Relaxed crystal structures

CsK2Cd3As3 (P-62m), relaxed in HSEsol:
{"group": "P-62m", "cell": {"a": 7.779, "c": 5.37}, "sites": [["Cs", "1a", 0, 0, 0], ["K", "2c", "1/3", "2/3", 0], ["Cd", "3g", 0.335, 0, 0.5], ["As", "3g", 0.6648, 0, 0.5]]}

CsK2Zn3As3 (P-62m), relaxed in HSEsol:
{"group": "P-62m", "cell": {"a": 7.273, "c": 5.392}, "sites": [["Cs", "1a", 0, 0, 0], ["K", "2c", "1/3", "2/3", 0], ["Zn", "3g", 0.3339, 0, 0.5], ["As", "3g", 0.6635, 0, 0.5]]}

KCdInAs2 (I-4m2), relaxed in HSEsol:
{"group": "I-4m2", "cell": {"a": 4.353, "c": 14.355}, "sites": [["K", "2a", 0, 0, 0], ["Cd", "2c", 0, 0.5, 0.25], ["In", "2d", 0, 0.5, 0.75], ["As", "4e", 0, 0, 0.366]]}

KMgInAs2 (I-4m2), relaxed in HSEsol:
{"group": "I-4m2", "cell": {"a": 4.338, "c": 14.293}, "sites": [["K", "2a", 0, 0, 0], ["Mg", "2c", 0, 0.5, 0.25], ["In", "2d", 0, 0.5, 0.75], ["As", "4e", 0, 0, 0.3616]]}

KZnInAs2 (I-4m2), relaxed in HSEsol:
{"group": "I-4m2", "cell": {"a": 4.208, "c": 14.402}, "sites": [["K", "2a", 0, 0, 0], ["Zn", "2c", 0, 0.5, 0.25], ["In", "2d", 0, 0.5, 0.75], ["As", "4e", 0, 0, 0.3617]]}

KMgTlAs2 (I-4m2), relaxed in HSEsol:
{"group": "I-4m2", "cell": {"a": 4.371, "c": 14.257}, "sites": [["K", "2a", 0, 0, 0], ["Mg", "2c", 0, 0.5, 0.25], ["Tl", "2d", 0, 0.5, 0.75], ["As", "4e", 0, 0, 0.3655]]}

KLiSnAs2 (I-4m2), relaxed in HSEsol:
{"group": "I-4m2", "cell": {"a": 4.19, "c": 14.177}, "sites": [["K", "2a", 0, 0, 0], ["Li", "2c", 0, 0.5, 0.25], ["Sn", "2d", 0, 0.5, 0.75], ["As", "4e", 0, 0, 0.3643]]}

KCaInAs2 (I-4m2), relaxed in HSEsol:
{"group": "I-4m2", "cell": {"a": 4.584, "c": 14.092}, "sites": [["K", "2a", 0, 0, 0], ["Ca", "2c", 0, 0.5, 0.25], ["In", "2d", 0, 0.5, 0.75], ["As", "4e", 0, 0, 0.3646]]}

KMgInAs2 (P3m1), relaxed in HSEsol:
{"group": "P3m1", "cell": {"a": 4.369, "c": 8.103}, "sites": [["K", "1a", 0, 0, 0], ["As", "1b", "1/3", "2/3", 0.2837], ["As", "1c", "2/3", "1/3", 0.7268], ["Mg", "1b", "1/3", "2/3", 0.6478], ["In", "1c", "2/3", "1/3", 0.3992]]}

KMgInAs2 (P2/m), relaxed in HSEsol:
{"group": "P2/m", "cell": {"a": 7.597, "b": 4.38, "c": 8.054, "beta": 90.3}, "sites": [["K", "1a", 0, 0, 0], ["K", "1e", 0.5, 0.5, 0], ["As", "2m", 0.3394, 0, 0.2754], ["As", "2n", 0.8317, 0.5, 0.287], ["In", "2n", 0.1678, 0.5, 0.3711], ["Mg", "2m", 0.6703, 0, 0.3809]]}

CsK2Zn3As3 (P-6m2), relaxed in HSEsol:
{"group": "P-6m2", "cell": {"a": 4.201, "c": 15.949}, "sites": [["Cs", "1a", 0, 0, 0], ["K", "2g", 0, 0, 0.3408], ["Zn", "2h", "1/3", "2/3", 0.1825], ["As", "2i", "2/3", "1/3", 0.181], ["As", "1d", "1/3", "2/3", 0.5], ["Zn", "1f", "2/3", "1/3", 0.5]]}

CsK2Zn3As3 (Cm), relaxed in HSEsol:
{"group": "Cm", "cell": {"a": 21.786, "b": 4.196, "c": 9.003, "beta": 143.12}, "sites": [["Cs", "2a", 0, 0, 0], ["K", "2a", 0.3314, 0, -0.0005], ["K", "2a", 0.6629, 0, 0.9941], ["Zn", "2a", 0.2745, 0, 0.4967], ["Zn", "2a", 0.6128, 0, 0.5145], ["Zn", "2a", 0.9363, 0, 0.4829], ["As", "2a", 0.3743, 0, 0.4626], ["As", "2a", 0.7254, 0, 0.5176], ["As", "2a", 0.0573, 0, 0.515]]}
